Relaxed structures from a DFT study of Co(CH3N(CH3)CH2CHN(CH3)CH3) adsorbed on Si-terminated CoSi2(111)

They can include metastable forms and reference structures, such as a clean host or a free molecule. Learned potentials proposed many of the starting structures, and made any amorphous part.

A slab (C6Co37H15N2Si72), relaxed in rev-vdW-DF2 with the first 54 atoms held:
132
Lattice="11.3475 0 0 -5.6737 9.8272 0 0 0 27.5" pbc="T T F"
Si 0 2.184 6
Si 3.783 2.184 6
Si 7.565 2.184 6
Si -1.891 5.46 6
Si 1.891 5.46 6
Si 5.674 5.46 6
Si -3.782 8.735 6
Si 0 8.735 6
Si 3.783 8.735 6
Co 1.891 1.092 6.772
Co 5.674 1.092 6.772
Co 9.456 1.092 6.772
Co 0 4.368 6.772
Co 3.783 4.368 6.772
Co 7.565 4.368 6.772
Co -1.891 7.643 6.772
Co 1.891 7.643 6.772
Co 5.674 7.643 6.772
Si 0 0 7.544
Si 3.783 0 7.544
Si 7.565 0 7.544
Si -1.891 3.276 7.544
Si 1.891 3.276 7.544
Si 5.674 3.276 7.544
Si -3.783 6.552 7.544
Si 0 6.552 7.544
Si 3.783 6.552 7.544
Si 1.891 1.092 9.088
Si 5.674 1.092 9.088
Si 9.456 1.092 9.088
Si 0 4.368 9.088
Si 3.783 4.368 9.088
Si 7.565 4.368 9.088
Si -1.891 7.643 9.088
Si 1.891 7.643 9.088
Si 5.674 7.643 9.088
Co 0 0 9.861
Co 3.783 0 9.861
Co 7.565 0 9.861
Co -1.891 3.276 9.861
Co 1.891 3.276 9.861
Co 5.674 3.276 9.861
Co -3.783 6.552 9.861
Co 0 6.552 9.861
Co 3.783 6.552 9.861
Si 0 2.184 10.633
Si 3.783 2.184 10.633
Si 7.565 2.184 10.633
Si -1.891 5.46 10.633
Si 1.891 5.46 10.633
Si 5.674 5.46 10.633
Si -3.782 8.735 10.633
Si 0 8.735 10.633
Si 3.783 8.735 10.633
Si -1.867 3.257 12.192
Si 1.925 3.263 12.187
Si 5.707 3.259 12.181
Si -3.754 6.522 12.196
Si 0.035 6.535 12.199
Si 3.813 6.53 12.191
Si -5.644 9.807 12.192
Si -1.856 9.811 12.186
Si 1.919 9.807 12.194
Co 0.025 2.177 12.931
Co 3.818 2.176 12.929
Co 7.586 2.164 12.939
Co -1.862 5.439 12.945
Co 5.694 5.437 12.942
Co -3.749 8.709 12.932
Co 3.806 8.716 12.933
Co 1.928 5.439 12.952
Co 0.025 8.727 12.954
Si 1.909 1.074 13.682
Si 5.703 1.082 13.744
Si 9.477 1.08 13.701
Si 7.58 4.348 13.714
Si 0.029 4.357 13.722
Si -1.865 7.628 13.718
Si 1.91 7.628 13.719
Si 5.696 7.627 13.704
Si 3.811 4.36 13.753
Si 0.025 2.156 15.243
Si 3.803 2.168 15.176
Si -3.762 8.727 15.243
Si 7.576 2.16 15.261
Si -1.871 5.43 15.257
Si 1.945 5.439 15.265
Si 5.687 5.435 15.262
Si 3.808 8.718 15.251
Si 0.03 8.753 15.272
Co 1.924 1.078 15.967
Co 9.477 1.078 15.995
Co 7.555 4.325 16.024
Co 0.033 4.351 16.038
Co -1.86 7.627 16.032
Co 1.909 7.623 16.025
Co 5.697 7.625 16.002
Co 5.683 1.136 16.083
Co 3.846 4.335 16.098
Si -3.76 6.538 16.628
Si -1.868 3.264 16.664
Si 1.895 3.27 16.683
Si 0.018 6.534 16.683
Si 3.807 6.55 16.706
Si -5.655 9.816 16.663
Si -1.881 9.769 16.731
Si 1.915 9.814 16.679
Si 5.718 3.314 17.051
Co 3.734 2.089 17.534
H 8.18 2.784 19.039
H 7.701 5.077 19.063
H 6.912 1.56 19.242
N 6.237 3.572 19.212
H 6.026 5.675 19.216
H 1.439 0.413 19.316
N 2.925 1.906 19.38
C 4.337 2.063 19.37
H 2.341 3.951 19.503
H -2.569 9.628 19.462
C 7.244 2.553 19.568
H 1.025 2.767 19.567
C 6.738 4.913 19.564
H 4.855 1.142 19.664
H 4.312 4.195 19.678
C 2.414 0.586 19.793
C 2.051 2.973 19.901
C 4.952 3.329 19.896
H 7.424 2.558 20.659
H 6.87 4.994 20.658
H 2.308 0.558 20.892
H 2.082 2.982 21.006
H 5.131 3.289 20.993

A slab (C6Co37H15N2Si72), relaxed in rev-vdW-DF2 with the first 54 atoms held:
132
Lattice="11.3475 0 0 -5.6737 9.8272 0 0 0 27.5" pbc="T T F"
Si 0 2.184 6
Si 3.783 2.184 6
Si 7.565 2.184 6
Si -1.891 5.46 6
Si 1.891 5.46 6
Si 5.674 5.46 6
Si -3.782 8.735 6
Si 0 8.735 6
Si 3.783 8.735 6
Co 1.891 1.092 6.772
Co 5.674 1.092 6.772
Co 9.456 1.092 6.772
Co 0 4.368 6.772
Co 3.783 4.368 6.772
Co 7.565 4.368 6.772
Co -1.891 7.643 6.772
Co 1.891 7.643 6.772
Co 5.674 7.643 6.772
Si 0 0 7.544
Si 3.783 0 7.544
Si 7.565 0 7.544
Si -1.891 3.276 7.544
Si 1.891 3.276 7.544
Si 5.674 3.276 7.544
Si -3.783 6.552 7.544
Si 0 6.552 7.544
Si 3.783 6.552 7.544
Si 1.891 1.092 9.088
Si 5.674 1.092 9.088
Si 9.456 1.092 9.088
Si 0 4.368 9.088
Si 3.783 4.368 9.088
Si 7.565 4.368 9.088
Si -1.891 7.643 9.088
Si 1.891 7.643 9.088
Si 5.674 7.643 9.088
Co 0 0 9.861
Co 3.783 0 9.861
Co 7.565 0 9.861
Co -1.891 3.276 9.861
Co 1.891 3.276 9.861
Co 5.674 3.276 9.861
Co -3.783 6.552 9.861
Co 0 6.552 9.861
Co 3.783 6.552 9.861
Si 0 2.184 10.633
Si 3.783 2.184 10.633
Si 7.565 2.184 10.633
Si -1.891 5.46 10.633
Si 1.891 5.46 10.633
Si 5.674 5.46 10.633
Si -3.782 8.735 10.633
Si 0 8.735 10.633
Si 3.783 8.735 10.633
Si -1.852 3.26 12.182
Si 1.924 3.263 12.199
Si 5.7 3.259 12.182
Si -3.749 6.537 12.191
Si 0.04 6.54 12.194
Si 3.807 6.539 12.194
Si -5.643 9.808 12.194
Si -1.856 9.806 12.194
Si 1.925 9.8 12.186
Co 0.029 2.171 12.942
Co 3.812 2.169 12.945
Co 7.596 2.162 12.918
Co -1.847 5.449 12.934
Co 5.69 5.447 12.933
Co -3.754 8.72 12.937
Co 0.033 8.717 12.947
Co 3.81 8.717 12.948
Co 1.919 5.452 12.952
Si 1.915 1.079 13.718
Si 5.69 1.072 13.715
Si 9.492 1.071 13.721
Si 0.027 4.355 13.729
Si 3.802 4.356 13.722
Si 7.59 4.366 13.654
Si -1.869 7.63 13.723
Si 1.916 7.637 13.748
Si 5.7 7.627 13.724
Si 7.594 2.12 15.164
Si 0.029 2.162 15.254
Si 3.811 2.16 15.259
Si -1.876 5.447 15.255
Si 5.711 5.444 15.25
Si 1.915 5.461 15.268
Si -3.755 8.722 15.261
Si 0.015 8.726 15.267
Si 3.822 8.719 15.266
Co 7.595 4.318 15.907
Co 1.917 1.085 16.025
Co 5.714 1.073 16.027
Co 9.482 1.069 16.039
Co 0.02 4.36 16.049
Co 3.801 4.362 16.037
Co -1.883 7.618 16.033
Co 5.717 7.611 16.037
Co 1.918 7.657 16.075
Si -1.833 3.263 16.708
Si 1.909 3.268 16.696
Si 5.655 3.276 16.677
Si 3.808 6.545 16.705
Si 7.591 6.466 16.744
Si 0.02 6.551 16.688
Si -5.643 9.806 16.697
Si -1.875 9.809 16.698
Si 7.592 0.004 16.794
Co 7.562 2.348 17.514
H -1.683 5.386 18.946
H 6.001 4.651 19.011
N 7.624 5.971 19.043
C 7.813 3.434 19.121
H 5.786 6.989 19.282
H -1.97 7.102 19.276
H -4.12 8.031 19.263
H 5.232 2.665 19.435
N 7.289 2.141 19.459
H 8.852 3.515 19.462
C 7.008 4.68 19.458
C -2.326 6.088 19.495
C 6.827 7.072 19.622
H 9.219 1.329 19.706
H 5.586 0.97 19.81
H 7.878 0.198 20.013
C 5.918 2.003 19.976
C 8.222 1.232 20.151
H 6.883 4.729 20.566
H -2.253 5.893 20.583
H 6.87 7.041 20.727
H 5.896 2.232 21.058
H 8.257 1.472 21.23

A slab (C6Co37H15N2Si72), relaxed in rev-vdW-DF2 with the first 54 atoms held:
132
Lattice="11.3475 0 0 -5.6737 9.8272 0 0 0 27.5" pbc="T T F"
Si 0 2.184 6
Si 3.783 2.184 6
Si 7.565 2.184 6
Si -1.891 5.46 6
Si 1.891 5.46 6
Si 5.674 5.46 6
Si -3.782 8.735 6
Si 0 8.735 6
Si 3.783 8.735 6
Co 1.891 1.092 6.772
Co 5.674 1.092 6.772
Co 9.456 1.092 6.772
Co 0 4.368 6.772
Co 3.783 4.368 6.772
Co 7.565 4.368 6.772
Co -1.891 7.643 6.772
Co 1.891 7.643 6.772
Co 5.674 7.643 6.772
Si 0 0 7.544
Si 3.783 0 7.544
Si 7.565 0 7.544
Si -1.891 3.276 7.544
Si 1.891 3.276 7.544
Si 5.674 3.276 7.544
Si -3.783 6.552 7.544
Si 0 6.552 7.544
Si 3.783 6.552 7.544
Si 1.891 1.092 9.088
Si 5.674 1.092 9.088
Si 9.456 1.092 9.088
Si 0 4.368 9.088
Si 3.783 4.368 9.088
Si 7.565 4.368 9.088
Si -1.891 7.643 9.088
Si 1.891 7.643 9.088
Si 5.674 7.643 9.088
Co 0 0 9.861
Co 3.783 0 9.861
Co 7.565 0 9.861
Co -1.891 3.276 9.861
Co 1.891 3.276 9.861
Co 5.674 3.276 9.861
Co -3.783 6.552 9.861
Co 0 6.552 9.861
Co 3.783 6.552 9.861
Si 0 2.184 10.633
Si 3.783 2.184 10.633
Si 7.565 2.184 10.633
Si -1.891 5.46 10.633
Si 1.891 5.46 10.633
Si 5.674 5.46 10.633
Si -3.782 8.735 10.633
Si 0 8.735 10.633
Si 3.783 8.735 10.633
Si -1.867 3.259 12.191
Si 1.921 3.251 12.165
Si 5.7 3.26 12.183
Si -3.756 6.549 12.194
Si 0.027 6.54 12.19
Si 3.818 6.532 12.192
Si -5.63 9.795 12.194
Si -1.864 9.811 12.181
Si 1.918 9.81 12.196
Co 0.03 2.151 12.934
Co 3.805 2.168 12.941
Co 7.585 2.175 12.948
Co 1.924 5.437 12.941
Co 5.705 5.443 12.94
Co -1.875 5.457 12.945
Co 0.017 8.721 12.948
Co 3.814 8.717 12.929
Co -3.737 8.727 12.969
Si 0.023 4.349 13.629
Si 1.902 1.08 13.745
Si 5.703 1.07 13.733
Si 9.473 1.077 13.703
Si 3.809 4.372 13.719
Si 7.583 4.359 13.726
Si 1.91 7.629 13.693
Si 5.705 7.632 13.715
Si -1.863 7.633 13.757
Si 3.805 2.187 15.151
Si 3.806 8.719 15.245
Si 0.022 2.136 15.252
Si 7.557 2.164 15.266
Si 1.914 5.425 15.269
Si 5.686 5.447 15.253
Si -1.888 5.465 15.261
Si 0.013 8.737 15.269
Si -3.734 8.77 15.296
Co -0.012 4.315 15.874
Co 9.46 1.073 16.005
Co 3.804 4.358 16.034
Co 7.562 4.359 16.047
Co 1.898 7.623 15.983
Co 5.722 7.64 16.014
Co 1.906 1.145 16.081
Co 5.672 1.086 16.056
Co -1.851 7.637 16.102
Si 9.456 3.264 16.614
Si 3.811 6.56 16.625
Si -3.765 6.54 16.703
Si 0.053 6.461 16.701
Si -5.667 9.819 16.677
Si 1.901 9.802 16.662
Si 5.722 3.289 16.821
Si -1.865 9.771 16.868
Si 1.855 3.432 16.961
Co 3.793 2.171 17.401
C 1.436 3.976 18.831
N 0.81 5.317 19.009
H 0.68 3.236 19.143
H -1.149 4.551 19.104
H 2.583 6.472 19.093
H 1.566 1.275 19.314
N 3.349 2.441 19.405
H 3.46 4.522 19.385
C 1.635 6.352 19.633
H 1.102 7.312 19.559
C 2.709 3.766 19.656
C -0.491 5.224 19.673
H -0.96 6.218 19.699
H 3.016 0.398 19.83
H 5.266 3.229 19.849
C 2.479 1.351 19.916
H 5.139 1.453 19.946
C 4.625 2.397 20.164
H 2.508 3.845 20.746
H -0.393 4.841 20.711
H 1.839 6.143 20.703
H 2.223 1.538 20.976
H 4.427 2.473 21.251

A slab (C6Co37H15N2Si72), relaxed in rev-vdW-DF2 with the first 54 atoms held:
132
Lattice="11.3475 0 0 -5.6737 9.8272 0 0 0 27.5" pbc="T T F"
Si 0 2.184 6
Si 3.783 2.184 6
Si 7.565 2.184 6
Si -1.891 5.46 6
Si 1.891 5.46 6
Si 5.674 5.46 6
Si -3.782 8.735 6
Si 0 8.735 6
Si 3.783 8.735 6
Co 1.891 1.092 6.772
Co 5.674 1.092 6.772
Co 9.456 1.092 6.772
Co 0 4.368 6.772
Co 3.783 4.368 6.772
Co 7.565 4.368 6.772
Co -1.891 7.643 6.772
Co 1.891 7.643 6.772
Co 5.674 7.643 6.772
Si 0 0 7.544
Si 3.783 0 7.544
Si 7.565 0 7.544
Si -1.891 3.276 7.544
Si 1.891 3.276 7.544
Si 5.674 3.276 7.544
Si -3.783 6.552 7.544
Si 0 6.552 7.544
Si 3.783 6.552 7.544
Si 1.891 1.092 9.088
Si 5.674 1.092 9.088
Si 9.456 1.092 9.088
Si 0 4.368 9.088
Si 3.783 4.368 9.088
Si 7.565 4.368 9.088
Si -1.891 7.643 9.088
Si 1.891 7.643 9.088
Si 5.674 7.643 9.088
Co 0 0 9.861
Co 3.783 0 9.861
Co 7.565 0 9.861
Co -1.891 3.276 9.861
Co 1.891 3.276 9.861
Co 5.674 3.276 9.861
Co -3.783 6.552 9.861
Co 0 6.552 9.861
Co 3.783 6.552 9.861
Si 0 2.184 10.633
Si 3.783 2.184 10.633
Si 7.565 2.184 10.633
Si -1.891 5.46 10.633
Si 1.891 5.46 10.633
Si 5.674 5.46 10.633
Si -3.782 8.735 10.633
Si 0 8.735 10.633
Si 3.783 8.735 10.633
Si -1.859 3.256 12.186
Si 1.923 3.253 12.197
Si 5.699 3.255 12.185
Si -3.75 6.535 12.193
Si 0.04 6.54 12.194
Si 3.809 6.54 12.193
Si -5.644 9.813 12.194
Si -1.859 9.81 12.191
Si 1.92 9.809 12.182
Co 3.817 2.16 12.949
Co 7.588 2.163 12.925
Co -1.85 5.445 12.936
Co 1.922 5.442 12.946
Co 5.692 5.442 12.933
Co -3.756 8.722 12.934
Co 0.029 8.727 12.942
Co 3.807 8.728 12.941
Co 0.021 2.167 12.951
Si 1.912 1.081 13.715
Si 5.698 1.07 13.744
Si 9.476 1.075 13.735
Si 3.806 4.346 13.719
Si 0.025 4.351 13.721
Si 7.59 4.363 13.684
Si -1.867 7.633 13.706
Si 1.915 7.639 13.711
Si 5.693 7.631 13.702
Si 7.59 2.192 15.178
Si 5.709 5.449 15.247
Si 0.002 2.156 15.266
Si 3.828 2.15 15.26
Si 1.923 5.441 15.256
Si -1.87 5.45 15.251
Si -3.758 8.72 15.251
Si 0.03 8.726 15.261
Si 3.802 8.738 15.266
Co 1.914 1.087 16.019
Co 3.817 4.342 16.035
Co 0.026 4.351 16.037
Co 7.59 4.35 15.972
Co -1.863 7.636 16.006
Co 1.919 7.641 16.013
Co 5.694 7.636 15.998
Co 5.745 1.056 16.08
Co 9.421 1.075 16.064
Si -1.841 3.296 16.729
Si 1.914 3.267 16.682
Si 5.678 3.259 16.701
Si -3.763 6.542 16.667
Si 0.024 6.539 16.668
Si 3.809 6.53 16.657
Si -5.66 9.819 16.679
Si -1.88 9.816 16.681
Si 1.898 9.77 16.95
Co 7.629 2.272 17.57
N 1.962 9.489 18.948
H 3.959 8.799 18.991
C 8.02 1.101 19.116
H 6.413 5.15 19.147
H -0.135 9.765 19.062
H 2.713 7.542 19.23
H 0.425 8.081 19.161
H 9.098 1.119 19.318
H -2.531 4.872 19.283
N 7.406 3.312 19.429
H 5.336 3.753 19.42
C 2.997 8.575 19.473
C 0.639 9.11 19.483
H -1.835 3.288 19.712
C 6.284 4.219 19.719
C 8.658 3.956 19.871
H 6.16 1.739 20.027
C 7.231 1.976 20.065
H 3.084 8.703 20.565
H 0.64 9.165 20.584
H 6.255 4.453 20.801
H 8.589 4.214 20.946
H 7.548 1.988 21.133
